Relaxed structures from a DFT study of these cases:
- a 2-atom Ta cluster on bare TaC(100)
- a single Ta adatom on bare TaC(100)
- a 3-atom Ta cluster on bare TaC(100)
- a 4-atom Ta cluster on bare TaC(100)
- a 5-atom Ta cluster on bare TaC(100)
- a 6-atom Ta cluster on bare TaC(100)

They can include metastable forms and reference structures, such as a clean host or a free molecule. Learned potentials proposed many of the starting structures, and made any amorphous part.

A slab (C52Ta55), relaxed in RPBE with the first 52 atoms held:
107
Lattice="11.3545 0 0 0 11.3545 0 0 0 25.2" pbc="T T F"
C 0 0 2
Ta 2.184 0.437 2
C 4.367 0.873 2
Ta 6.551 1.31 2
C 8.734 1.747 2
Ta 10.918 2.184 2
C 1.747 2.62 2
Ta 3.93 3.057 2
C 6.114 3.494 2
Ta 8.298 3.93 2
C 10.481 4.367 2
Ta 1.31 4.804 2
C 3.494 5.24 2
Ta 5.677 5.677 2
C 7.861 6.114 2
Ta 10.044 6.551 2
C 0.873 6.987 2
Ta 3.057 7.424 2
C 5.24 7.861 2
Ta 7.424 8.298 2
C 9.608 8.734 2
Ta 0.437 9.171 2
C 2.62 9.608 2
Ta 4.804 10.044 2
C 6.987 10.481 2
Ta 9.171 10.918 2
Ta 0 0 4.227
C 2.184 0.437 4.227
Ta 4.367 0.873 4.227
C 6.551 1.31 4.227
Ta 8.734 1.747 4.227
C 10.918 2.184 4.227
Ta 1.747 2.62 4.227
C 3.93 3.057 4.227
Ta 6.114 3.494 4.227
C 8.298 3.93 4.227
Ta 10.481 4.367 4.227
C 1.31 4.804 4.227
Ta 3.494 5.24 4.227
C 5.677 5.677 4.227
Ta 7.861 6.114 4.227
C 10.044 6.551 4.227
Ta 0.873 6.987 4.227
C 3.057 7.424 4.227
Ta 5.24 7.861 4.227
C 7.424 8.298 4.227
Ta 9.608 8.734 4.227
C 0.437 9.171 4.227
Ta 2.62 9.608 4.227
C 4.804 10.044 4.227
Ta 6.987 10.481 4.227
C 9.171 10.918 4.227
Ta 2.201 0.442 6.437
C 4.367 0.875 6.431
Ta 10.919 2.186 6.423
Ta 8.285 3.913 6.439
Ta 1.324 4.797 6.441
Ta 5.673 5.666 6.436
Ta 10.05 6.544 6.425
Ta 3.058 7.433 6.436
Ta 7.414 8.311 6.433
Ta 0.438 9.172 6.42
Ta 9.145 10.922 6.433
C -0.001 0 6.501
Ta 6.54 1.307 6.545
C 8.737 1.745 6.516
C 1.747 2.622 6.512
C 6.118 3.498 6.524
C 10.485 4.365 6.496
C 3.495 5.248 6.529
C 7.862 6.112 6.498
C 0.874 6.987 6.497
C 5.242 7.857 6.527
C 9.604 8.732 6.498
C 2.615 9.607 6.514
C 6.987 10.475 6.525
Ta 3.951 3.05 6.582
Ta 4.814 10.06 6.582
Ta 4.302 0.863 8.613
Ta 8.816 1.759 8.637
Ta 1.697 2.624 8.648
Ta 10.485 4.381 8.595
Ta 3.466 5.282 8.64
Ta 7.883 6.126 8.595
Ta 0.862 6.98 8.599
Ta 5.248 7.816 8.635
Ta 9.622 8.727 8.595
Ta 2.567 9.582 8.646
Ta 0.005 11.345 8.597
C 6.585 1.315 8.69
Ta 6.146 3.561 8.729
Ta 7.034 10.427 8.733
C 2.138 0.428 8.753
C 10.926 2.185 8.813
C 3.925 3.054 8.832
C 8.312 3.943 8.79
C 1.31 4.815 8.809
C 5.685 5.69 8.813
C 10.046 6.548 8.788
C 3.056 7.42 8.817
C 7.431 8.283 8.803
C 0.428 9.166 8.795
C 4.787 10.046 8.829
C 9.181 10.903 8.786
Ta 6.461 1.285 10.735
Ta 4.715 10.729 10.85
Ta 4.131 2.408 10.854

A slab (C52Ta55), relaxed in PBEsol with the first 52 atoms held:
107
Lattice="11.3545 0 0 0 11.3545 0 0 0 25.2" pbc="T T F"
C 0 0 2
Ta 2.184 0.437 2
C 4.367 0.873 2
Ta 6.551 1.31 2
C 8.734 1.747 2
Ta 10.918 2.184 2
C 1.747 2.62 2
Ta 3.93 3.057 2
C 6.114 3.494 2
Ta 8.298 3.93 2
C 10.481 4.367 2
Ta 1.31 4.804 2
C 3.494 5.24 2
Ta 5.677 5.677 2
C 7.861 6.114 2
Ta 10.044 6.551 2
C 0.873 6.987 2
Ta 3.057 7.424 2
C 5.24 7.861 2
Ta 7.424 8.298 2
C 9.608 8.734 2
Ta 0.437 9.171 2
C 2.62 9.608 2
Ta 4.804 10.044 2
C 6.987 10.481 2
Ta 9.171 10.918 2
Ta 0 0 4.227
C 2.184 0.437 4.227
Ta 4.367 0.873 4.227
C 6.551 1.31 4.227
Ta 8.734 1.747 4.227
C 10.918 2.184 4.227
Ta 1.747 2.62 4.227
C 3.93 3.057 4.227
Ta 6.114 3.494 4.227
C 8.298 3.93 4.227
Ta 10.481 4.367 4.227
C 1.31 4.804 4.227
Ta 3.494 5.24 4.227
C 5.677 5.677 4.227
Ta 7.861 6.114 4.227
C 10.044 6.551 4.227
Ta 0.873 6.987 4.227
C 3.057 7.424 4.227
Ta 5.24 7.861 4.227
C 7.424 8.298 4.227
Ta 9.608 8.734 4.227
C 0.437 9.171 4.227
Ta 2.62 9.608 4.227
C 4.804 10.044 4.227
Ta 6.987 10.481 4.227
C 9.171 10.918 4.227
Ta 2.199 0.443 6.396
C 4.365 0.875 6.384
Ta 10.92 2.186 6.384
Ta 8.287 3.913 6.397
Ta 1.323 4.797 6.399
Ta 5.674 5.666 6.395
Ta 10.051 6.545 6.386
Ta 3.057 7.434 6.395
Ta 7.415 8.311 6.393
Ta 0.438 9.172 6.382
Ta 9.147 10.921 6.394
C 0 0 6.458
Ta 6.539 1.305 6.477
C 8.739 1.745 6.469
C 1.746 2.622 6.466
Ta 3.952 3.053 6.512
C 6.12 3.499 6.477
C 10.487 4.365 6.454
C 3.495 5.251 6.482
C 7.863 6.112 6.455
C 0.874 6.988 6.454
C 5.242 7.855 6.48
C 9.603 8.732 6.456
C 2.614 9.608 6.467
Ta 4.815 10.059 6.512
C 6.989 10.474 6.477
Ta 4.298 0.862 8.523
Ta 10.484 4.381 8.519
Ta 7.882 6.127 8.519
Ta 0.862 6.98 8.521
Ta 9.622 8.729 8.519
Ta 0.006 11.345 8.523
C 6.585 1.315 8.6
Ta 8.815 1.759 8.552
Ta 1.698 2.624 8.564
Ta 6.146 3.562 8.634
Ta 3.466 5.282 8.558
Ta 5.249 7.815 8.554
Ta 2.571 9.583 8.563
Ta 7.035 10.427 8.637
C 2.139 0.429 8.675
C 10.925 2.186 8.717
C 3.928 3.055 8.73
C 8.311 3.942 8.7
C 1.31 4.815 8.715
C 5.684 5.689 8.719
C 10.046 6.548 8.697
C 3.057 7.421 8.722
C 7.429 8.284 8.71
C 0.429 9.166 8.703
C 4.791 10.047 8.727
C 9.178 10.904 8.698
Ta 6.429 1.28 10.608
Ta 4.128 2.403 10.707
Ta 4.716 10.73 10.704

A slab (C52Ta56), relaxed in r2SCAN+rVV10 with the first 52 atoms held:
108
Lattice="11.3545 0 0 0 11.3545 0 0 0 25.2" pbc="T T F"
C 0 0 2
Ta 2.184 0.437 2
C 4.367 0.873 2
Ta 6.551 1.31 2
C 8.734 1.747 2
Ta 10.918 2.184 2
C 1.747 2.62 2
Ta 3.93 3.057 2
C 6.114 3.494 2
Ta 8.298 3.93 2
C 10.481 4.367 2
Ta 1.31 4.804 2
C 3.494 5.24 2
Ta 5.677 5.677 2
C 7.861 6.114 2
Ta 10.044 6.551 2
C 0.873 6.987 2
Ta 3.057 7.424 2
C 5.24 7.861 2
Ta 7.424 8.298 2
C 9.608 8.734 2
Ta 0.437 9.171 2
C 2.62 9.608 2
Ta 4.804 10.044 2
C 6.987 10.481 2
Ta 9.171 10.918 2
Ta 0 0 4.227
C 2.184 0.437 4.227
Ta 4.367 0.873 4.227
C 6.551 1.31 4.227
Ta 8.734 1.747 4.227
C 10.918 2.184 4.227
Ta 1.747 2.62 4.227
C 3.93 3.057 4.227
Ta 6.114 3.494 4.227
C 8.298 3.93 4.227
Ta 10.481 4.367 4.227
C 1.31 4.804 4.227
Ta 3.494 5.24 4.227
C 5.677 5.677 4.227
Ta 7.861 6.114 4.227
C 10.044 6.551 4.227
Ta 0.873 6.987 4.227
C 3.057 7.424 4.227
Ta 5.24 7.861 4.227
C 7.424 8.298 4.227
Ta 9.608 8.734 4.227
C 0.437 9.171 4.227
Ta 2.62 9.608 4.227
C 4.804 10.044 4.227
Ta 6.987 10.481 4.227
C 9.171 10.918 4.227
Ta 2.186 0.45 6.398
Ta 6.536 1.321 6.398
Ta 10.929 2.193 6.393
Ta 8.282 3.934 6.398
C 3.494 5.24 6.398
Ta 10.06 6.547 6.398
Ta 7.414 8.287 6.393
Ta 0.452 9.16 6.398
Ta 4.802 10.031 6.398
Ta 9.171 10.918 6.386
C 0 0 6.468
C 4.366 0.867 6.498
C 8.73 1.746 6.467
C 1.742 2.616 6.485
Ta 3.921 3.076 6.53
C 6.113 3.484 6.484
C 10.475 4.365 6.482
Ta 1.315 4.81 6.496
Ta 5.673 5.671 6.496
C 7.867 6.115 6.482
C 0.875 6.996 6.484
Ta 3.067 7.405 6.53
C 5.246 7.865 6.485
C 9.612 8.735 6.467
C 2.622 9.613 6.498
C 6.988 10.48 6.468
Ta 8.744 1.726 8.536
Ta 9.599 8.755 8.536
Ta 7.011 10.495 8.538
Ta 11.331 11.34 8.538
Ta 4.388 0.827 8.575
Ta 1.693 2.544 8.635
Ta 6.185 3.441 8.636
Ta 10.42 4.338 8.571
C 1.287 4.803 8.628
Ta 3.494 5.24 8.559
C 5.701 5.678 8.628
Ta 7.923 6.143 8.571
Ta 0.803 7.04 8.636
Ta 5.295 7.936 8.635
Ta 2.6 9.653 8.575
C 2.181 0.431 8.744
C 6.551 1.299 8.739
C 10.902 2.169 8.726
C 8.303 3.92 8.742
C 10.04 6.561 8.742
C 7.44 8.311 8.726
C 0.437 9.181 8.739
C 4.807 10.05 8.744
C 9.171 10.918 8.714
C 3.923 3.049 8.753
C 3.065 7.432 8.753
Ta 1.43 4.848 10.653
Ta 5.558 5.633 10.653
Ta 3.79 3.703 10.796
Ta 3.197 6.779 10.796

A slab (C52Ta56, net moment 4.3 μB), relaxed in r2SCAN+rVV10 with the first 52 atoms held:
108
Lattice="11.3545 0 0 0 11.3545 0 0 0 25.2" pbc="T T F"
C 0 0 2
Ta 2.184 0.437 2
C 4.367 0.873 2
Ta 6.551 1.31 2
C 8.734 1.747 2
Ta 10.918 2.184 2
C 1.747 2.62 2
Ta 3.93 3.057 2
C 6.114 3.494 2
Ta 8.298 3.93 2
C 10.481 4.367 2
Ta 1.31 4.804 2
C 3.494 5.24 2
Ta 5.677 5.677 2
C 7.861 6.114 2
Ta 10.044 6.551 2
C 0.873 6.987 2
Ta 3.057 7.424 2
C 5.24 7.861 2
Ta 7.424 8.298 2
C 9.608 8.734 2
Ta 0.437 9.171 2
C 2.62 9.608 2
Ta 4.804 10.044 2
C 6.987 10.481 2
Ta 9.171 10.918 2
Ta 0 0 4.227
C 2.184 0.437 4.227
Ta 4.367 0.873 4.227
C 6.551 1.31 4.227
Ta 8.734 1.747 4.227
C 10.918 2.184 4.227
Ta 1.747 2.62 4.227
C 3.93 3.057 4.227
Ta 6.114 3.494 4.227
C 8.298 3.93 4.227
Ta 10.481 4.367 4.227
C 1.31 4.804 4.227
Ta 3.494 5.24 4.227
C 5.677 5.677 4.227
Ta 7.861 6.114 4.227
C 10.044 6.551 4.227
Ta 0.873 6.987 4.227
C 3.057 7.424 4.227
Ta 5.24 7.861 4.227
C 7.424 8.298 4.227
Ta 9.608 8.734 4.227
C 0.437 9.171 4.227
Ta 2.62 9.608 4.227
C 4.804 10.044 4.227
Ta 6.987 10.481 4.227
C 9.171 10.918 4.227
Ta 2.174 0.447 6.404
Ta 6.551 1.309 6.381
Ta 3.903 3.067 6.408
Ta 8.321 3.939 6.414
C 10.488 4.369 6.398
Ta 5.675 5.678 6.384
Ta 3.043 7.404 6.413
Ta 7.437 8.291 6.402
Ta 0.433 9.162 6.401
Ta 4.806 10.039 6.393
Ta 9.175 10.925 6.397
C 0 0.001 6.496
C 4.364 0.873 6.471
C 8.73 1.748 6.487
Ta 10.928 2.216 6.517
C 1.747 2.618 6.489
C 6.116 3.493 6.472
Ta 1.306 4.801 6.502
C 3.5 5.24 6.481
C 7.861 6.115 6.486
Ta 10.071 6.527 6.517
C 0.878 6.989 6.489
C 5.245 7.86 6.469
C 9.611 8.737 6.499
C 2.621 9.605 6.469
C 6.989 10.479 6.47
Ta 4.388 0.868 8.54
Ta 6.128 3.483 8.543
Ta 5.239 7.881 8.541
Ta 2.646 9.625 8.541
Ta 6.976 10.47 8.541
Ta 8.684 1.715 8.58
Ta 10.443 4.363 8.584
C 1.357 4.811 8.625
Ta 3.574 5.253 8.59
Ta 7.808 6.123 8.582
Ta 0.903 7.069 8.649
Ta 9.578 8.767 8.576
Ta 0.002 11.315 8.573
C 2.189 0.425 8.735
C 6.545 1.306 8.721
Ta 1.797 2.553 8.652
C 3.944 3.041 8.725
C 8.256 3.923 8.697
C 5.687 5.679 8.734
C 3.074 7.441 8.727
C 7.421 8.308 8.727
C 0.442 9.184 8.74
C 4.807 10.043 8.716
C 9.167 10.911 8.732
C 10.904 2.173 8.759
C 10.037 6.563 8.762
Ta 1.296 4.796 10.688
Ta 10.841 2.901 10.817
Ta 10.26 5.867 10.819
Ta 11.014 4.473 12.897

A slab (C52Ta56), relaxed in RPBE with the first 52 atoms held:
108
Lattice="11.3545 0 0 0 11.3545 0 0 0 25.2" pbc="T T F"
C 0 0 2
Ta 2.184 0.437 2
C 4.367 0.873 2
Ta 6.551 1.31 2
C 8.734 1.747 2
Ta 10.918 2.184 2
C 1.747 2.62 2
Ta 3.93 3.057 2
C 6.114 3.494 2
Ta 8.298 3.93 2
C 10.481 4.367 2
Ta 1.31 4.804 2
C 3.494 5.24 2
Ta 5.677 5.677 2
C 7.861 6.114 2
Ta 10.044 6.551 2
C 0.873 6.987 2
Ta 3.057 7.424 2
C 5.24 7.861 2
Ta 7.424 8.298 2
C 9.608 8.734 2
Ta 0.437 9.171 2
C 2.62 9.608 2
Ta 4.804 10.044 2
C 6.987 10.481 2
Ta 9.171 10.918 2
Ta 0 0 4.227
C 2.184 0.437 4.227
Ta 4.367 0.873 4.227
C 6.551 1.31 4.227
Ta 8.734 1.747 4.227
C 10.918 2.184 4.227
Ta 1.747 2.62 4.227
C 3.93 3.057 4.227
Ta 6.114 3.494 4.227
C 8.298 3.93 4.227
Ta 10.481 4.367 4.227
C 1.31 4.804 4.227
Ta 3.494 5.24 4.227
C 5.677 5.677 4.227
Ta 7.861 6.114 4.227
C 10.044 6.551 4.227
Ta 0.873 6.987 4.227
C 3.057 7.424 4.227
Ta 5.24 7.861 4.227
C 7.424 8.298 4.227
Ta 9.608 8.734 4.227
C 0.437 9.171 4.227
Ta 2.62 9.608 4.227
C 4.804 10.044 4.227
Ta 6.987 10.481 4.227
C 9.171 10.918 4.227
Ta 2.187 0.447 6.432
Ta 6.536 1.32 6.432
Ta 10.927 2.191 6.425
Ta 8.283 3.931 6.431
C 3.494 5.24 6.436
Ta 10.059 6.55 6.432
Ta 7.415 8.29 6.425
Ta 0.451 9.161 6.432
Ta 4.801 10.034 6.432
Ta 9.171 10.918 6.419
C -0.001 -0.001 6.496
C 4.366 0.868 6.526
C 8.73 1.744 6.494
C 1.743 2.615 6.516
C 6.112 3.485 6.515
C 10.475 4.366 6.506
Ta 1.313 4.808 6.527
Ta 5.674 5.673 6.528
C 7.867 6.115 6.506
C 0.875 6.995 6.515
C 5.244 7.865 6.516
C 9.612 8.737 6.494
C 2.621 9.613 6.526
C 6.988 10.482 6.496
Ta 3.924 3.072 6.564
Ta 3.064 7.409 6.564
Ta 4.385 0.831 8.632
Ta 8.741 1.728 8.591
Ta 10.418 4.34 8.617
Ta 3.494 5.241 8.616
Ta 7.924 6.141 8.617
Ta 9.601 8.753 8.591
Ta 2.603 9.65 8.632
Ta 7.008 10.492 8.594
Ta 11.333 11.343 8.594
Ta 1.694 2.548 8.691
Ta 6.18 3.442 8.692
C 1.286 4.803 8.697
C 5.701 5.678 8.697
Ta 0.808 7.039 8.692
Ta 5.293 7.933 8.691
C 2.18 0.431 8.815
C 6.551 1.298 8.809
C 10.901 2.172 8.798
C 3.922 3.051 8.831
C 8.3 3.922 8.814
C 10.042 6.559 8.813
C 3.065 7.43 8.831
C 7.441 8.309 8.798
C 0.437 9.183 8.809
C 4.808 10.05 8.815
C 9.171 10.918 8.783
Ta 1.414 4.843 10.748
Ta 5.573 5.638 10.748
Ta 3.79 3.699 10.904
Ta 3.197 6.782 10.904

A slab (C52Ta56), relaxed in PBEsol with the first 52 atoms held:
108
Lattice="11.3545 0 0 0 11.3545 0 0 0 25.2" pbc="T T F"
C 0 0 2
Ta 2.184 0.437 2
C 4.367 0.873 2
Ta 6.551 1.31 2
C 8.734 1.747 2
Ta 10.918 2.184 2
C 1.747 2.62 2
Ta 3.93 3.057 2
C 6.114 3.494 2
Ta 8.298 3.93 2
C 10.481 4.367 2
Ta 1.31 4.804 2
C 3.494 5.24 2
Ta 5.677 5.677 2
C 7.861 6.114 2
Ta 10.044 6.551 2
C 0.873 6.987 2
Ta 3.057 7.424 2
C 5.24 7.861 2
Ta 7.424 8.298 2
C 9.608 8.734 2
Ta 0.437 9.171 2
C 2.62 9.608 2
Ta 4.804 10.044 2
C 6.987 10.481 2
Ta 9.171 10.918 2
Ta 0 0 4.227
C 2.184 0.437 4.227
Ta 4.367 0.873 4.227
C 6.551 1.31 4.227
Ta 8.734 1.747 4.227
C 10.918 2.184 4.227
Ta 1.747 2.62 4.227
C 3.93 3.057 4.227
Ta 6.114 3.494 4.227
C 8.298 3.93 4.227
Ta 10.481 4.367 4.227
C 1.31 4.804 4.227
Ta 3.494 5.24 4.227
C 5.677 5.677 4.227
Ta 7.861 6.114 4.227
C 10.044 6.551 4.227
Ta 0.873 6.987 4.227
C 3.057 7.424 4.227
Ta 5.24 7.861 4.227
C 7.424 8.298 4.227
Ta 9.608 8.734 4.227
C 0.437 9.171 4.227
Ta 2.62 9.608 4.227
C 4.804 10.044 4.227
Ta 6.987 10.481 4.227
C 9.171 10.918 4.227
Ta 2.185 0.446 6.391
Ta 6.536 1.322 6.392
Ta 10.927 2.192 6.387
Ta 8.284 3.929 6.392
C 3.493 5.241 6.386
Ta 10.057 6.552 6.392
Ta 7.414 8.29 6.387
Ta 0.45 9.161 6.392
Ta 4.801 10.036 6.391
Ta 9.171 10.918 6.382
C -0.001 0.001 6.453
C 4.366 0.869 6.479
C 8.729 1.745 6.452
C 1.742 2.613 6.469
Ta 3.923 3.073 6.501
C 6.114 3.487 6.468
C 10.473 4.367 6.463
Ta 1.314 4.807 6.464
Ta 5.671 5.675 6.464
C 7.868 6.114 6.463
C 0.872 6.995 6.468
Ta 3.063 7.409 6.501
C 5.244 7.869 6.469
C 9.612 8.737 6.452
C 2.62 9.613 6.479
C 6.987 10.481 6.453
Ta 8.741 1.729 8.516
Ta 10.419 4.341 8.539
Ta 3.493 5.241 8.526
Ta 7.921 6.141 8.538
Ta 9.6 8.753 8.516
Ta 7.007 10.493 8.518
Ta 11.333 11.343 8.518
Ta 4.384 0.831 8.551
Ta 1.695 2.548 8.601
Ta 6.179 3.443 8.604
C 1.288 4.803 8.607
C 5.698 5.679 8.608
Ta 0.807 7.039 8.604
Ta 5.291 7.934 8.601
Ta 2.602 9.651 8.551
C 2.18 0.432 8.721
C 6.548 1.3 8.716
C 10.902 2.174 8.707
C 3.921 3.053 8.737
C 8.299 3.923 8.72
C 10.041 6.559 8.72
C 3.065 7.429 8.737
C 7.439 8.308 8.707
C 0.438 9.182 8.716
C 4.806 10.05 8.721
C 9.17 10.918 8.694
Ta 1.436 4.847 10.625
Ta 5.55 5.634 10.625
Ta 3.786 3.717 10.767
Ta 3.2 6.764 10.768

A slab (C52Ta56, net moment 3.3 μB), relaxed in RPBE with the first 52 atoms held:
108
Lattice="11.3545 0 0 0 11.3545 0 0 0 25.2" pbc="T T F"
C 0 0 2
Ta 2.184 0.437 2
C 4.367 0.873 2
Ta 6.551 1.31 2
C 8.734 1.747 2
Ta 10.918 2.184 2
C 1.747 2.62 2
Ta 3.93 3.057 2
C 6.114 3.494 2
Ta 8.298 3.93 2
C 10.481 4.367 2
Ta 1.31 4.804 2
C 3.494 5.24 2
Ta 5.677 5.677 2
C 7.861 6.114 2
Ta 10.044 6.551 2
C 0.873 6.987 2
Ta 3.057 7.424 2
C 5.24 7.861 2
Ta 7.424 8.298 2
C 9.608 8.734 2
Ta 0.437 9.171 2
C 2.62 9.608 2
Ta 4.804 10.044 2
C 6.987 10.481 2
Ta 9.171 10.918 2
Ta 0 0 4.227
C 2.184 0.437 4.227
Ta 4.367 0.873 4.227
C 6.551 1.31 4.227
Ta 8.734 1.747 4.227
C 10.918 2.184 4.227
Ta 1.747 2.62 4.227
C 3.93 3.057 4.227
Ta 6.114 3.494 4.227
C 8.298 3.93 4.227
Ta 10.481 4.367 4.227
C 1.31 4.804 4.227
Ta 3.494 5.24 4.227
C 5.677 5.677 4.227
Ta 7.861 6.114 4.227
C 10.044 6.551 4.227
Ta 0.873 6.987 4.227
C 3.057 7.424 4.227
Ta 5.24 7.861 4.227
C 7.424 8.298 4.227
Ta 9.608 8.734 4.227
C 0.437 9.171 4.227
Ta 2.62 9.608 4.227
C 4.804 10.044 4.227
Ta 6.987 10.481 4.227
C 9.171 10.918 4.227
Ta 2.174 0.446 6.437
Ta 6.547 1.309 6.413
Ta 3.905 3.06 6.438
Ta 8.32 3.937 6.442
C 10.486 4.369 6.44
Ta 5.676 5.679 6.414
Ta 3.045 7.411 6.445
Ta 7.437 8.293 6.435
Ta 0.433 9.164 6.435
Ta 4.805 10.038 6.425
Ta 9.175 10.924 6.43
C 0 0.001 6.526
C 4.363 0.871 6.497
C 8.728 1.746 6.515
C 1.746 2.619 6.521
C 6.115 3.493 6.498
Ta 1.308 4.803 6.535
C 3.502 5.241 6.511
C 7.862 6.115 6.514
Ta 10.068 6.532 6.55
C 0.878 6.99 6.521
C 5.245 7.86 6.495
C 9.61 8.736 6.528
C 2.62 9.607 6.495
C 6.989 10.48 6.496
Ta 10.926 2.21 6.551
Ta 4.384 0.868 8.595
Ta 8.685 1.717 8.631
Ta 6.123 3.484 8.596
Ta 3.573 5.254 8.635
Ta 7.813 6.123 8.631
Ta 5.24 7.879 8.595
Ta 9.582 8.765 8.636
Ta 2.643 9.622 8.596
Ta 6.977 10.471 8.595
Ta 0.001 11.32 8.632
Ta 1.795 2.558 8.705
Ta 10.447 4.363 8.652
C 1.356 4.81 8.7
Ta 0.904 7.064 8.702
C 2.189 0.424 8.805
C 6.543 1.306 8.792
C 10.9 2.175 8.846
C 3.944 3.043 8.798
C 8.257 3.924 8.759
C 5.689 5.679 8.8
C 10.037 6.559 8.848
C 3.075 7.438 8.801
C 7.421 8.307 8.798
C 0.442 9.185 8.811
C 4.807 10.043 8.786
C 9.166 10.911 8.805
Ta 1.306 4.796 10.794
Ta 10.849 2.888 10.934
Ta 10.264 5.883 10.937
Ta 11.046 4.479 13.05

A slab (C52Ta56, net moment 2.6 μB), relaxed in PBEsol with the first 52 atoms held:
108
Lattice="11.3545 0 0 0 11.3545 0 0 0 25.2" pbc="T T F"
C 0 0 2
Ta 2.184 0.437 2
C 4.367 0.873 2
Ta 6.551 1.31 2
C 8.734 1.747 2
Ta 10.918 2.184 2
C 1.747 2.62 2
Ta 3.93 3.057 2
C 6.114 3.494 2
Ta 8.298 3.93 2
C 10.481 4.367 2
Ta 1.31 4.804 2
C 3.494 5.24 2
Ta 5.677 5.677 2
C 7.861 6.114 2
Ta 10.044 6.551 2
C 0.873 6.987 2
Ta 3.057 7.424 2
C 5.24 7.861 2
Ta 7.424 8.298 2
C 9.608 8.734 2
Ta 0.437 9.171 2
C 2.62 9.608 2
Ta 4.804 10.044 2
C 6.987 10.481 2
Ta 9.171 10.918 2
Ta 0 0 4.227
C 2.184 0.437 4.227
Ta 4.367 0.873 4.227
C 6.551 1.31 4.227
Ta 8.734 1.747 4.227
C 10.918 2.184 4.227
Ta 1.747 2.62 4.227
C 3.93 3.057 4.227
Ta 6.114 3.494 4.227
C 8.298 3.93 4.227
Ta 10.481 4.367 4.227
C 1.31 4.804 4.227
Ta 3.494 5.24 4.227
C 5.677 5.677 4.227
Ta 7.861 6.114 4.227
C 10.044 6.551 4.227
Ta 0.873 6.987 4.227
C 3.057 7.424 4.227
Ta 5.24 7.861 4.227
C 7.424 8.298 4.227
Ta 9.608 8.734 4.227
C 0.437 9.171 4.227
Ta 2.62 9.608 4.227
C 4.804 10.044 4.227
Ta 6.987 10.481 4.227
C 9.171 10.918 4.227
Ta 2.176 0.445 6.396
Ta 6.549 1.31 6.377
Ta 3.907 3.06 6.396
Ta 8.32 3.938 6.402
C 10.486 4.369 6.39
Ta 5.676 5.678 6.377
Ta 3.044 7.412 6.402
Ta 7.437 8.293 6.394
Ta 0.433 9.164 6.395
Ta 4.805 10.039 6.386
Ta 9.175 10.923 6.39
C 0 0 6.477
C 4.364 0.871 6.455
C 8.73 1.747 6.469
Ta 10.927 2.21 6.486
C 1.748 2.617 6.472
C 6.115 3.493 6.455
Ta 1.306 4.8 6.465
C 3.501 5.241 6.465
C 7.861 6.115 6.468
Ta 10.069 6.532 6.485
C 0.879 6.989 6.473
C 5.245 7.86 6.452
C 9.61 8.737 6.479
C 2.62 9.607 6.453
C 6.989 10.48 6.454
Ta 4.385 0.868 8.519
Ta 8.686 1.719 8.549
Ta 6.124 3.484 8.521
Ta 3.57 5.253 8.548
Ta 7.813 6.12 8.55
Ta 5.239 7.878 8.518
Ta 2.642 9.622 8.52
Ta 6.977 10.471 8.519
Ta 0.001 11.32 8.55
Ta 1.799 2.556 8.615
Ta 10.44 4.362 8.557
C 1.355 4.81 8.607
Ta 0.906 7.067 8.613
Ta 9.582 8.764 8.552
C 2.189 0.424 8.71
C 6.545 1.306 8.698
C 10.902 2.175 8.745
C 3.942 3.044 8.71
C 8.255 3.923 8.677
C 5.687 5.679 8.702
C 10.037 6.559 8.746
C 3.074 7.436 8.711
C 7.421 8.306 8.704
C 0.442 9.184 8.715
C 4.807 10.043 8.693
C 9.166 10.912 8.71
Ta 1.272 4.791 10.659
Ta 10.855 2.884 10.784
Ta 10.265 5.887 10.785
Ta 11 4.471 12.842
